Relaxed crystal structures

CuMg3O4 (Pm-3m), relaxed in r2SCAN:
{"group": "Pm-3m", "cell": {"a": 4.199}, "sites": [["Cu", "1a", 0, 0, 0], ["Mg", "3c", 0, 0.5, 0.5], ["O", "1b", 0.5, 0.5, 0.5], ["O", "3d", 0.5, 0, 0]]}

BaSr3O4 (Cmmm), relaxed in r2SCAN:
{"group": "Cmmm", "cell": {"a": 7.45, "b": 10.521, "c": 3.715}, "sites": [["Sr", "2a", 0, 0, 0], ["Sr", "4f", 0.25, 0.25, 0.5], ["Ba", "2b", 0.5, 0, 0], ["O", "4h", 0.239, 0, 0.5], ["O", "4i", 0, 0.245, 0]]}
